Relaxed crystal structures

CsDyMgTe3 (Cmcm), relaxed in r2SCAN+rVV10:
{"group": "Cmcm", "cell": {"a": 4.495, "b": 16.725, "c": 11.793}, "sites": [["Cs", "4c", 0, 0.2555, 0.25], ["Dy", "4a", 0, 0, 0], ["Mg", "4c", 0, 0.5396, 0.25], ["Te", "4c", 0, 0.9397, 0.25], ["Te", "8f", 0, 0.3768, 0.5495]]}
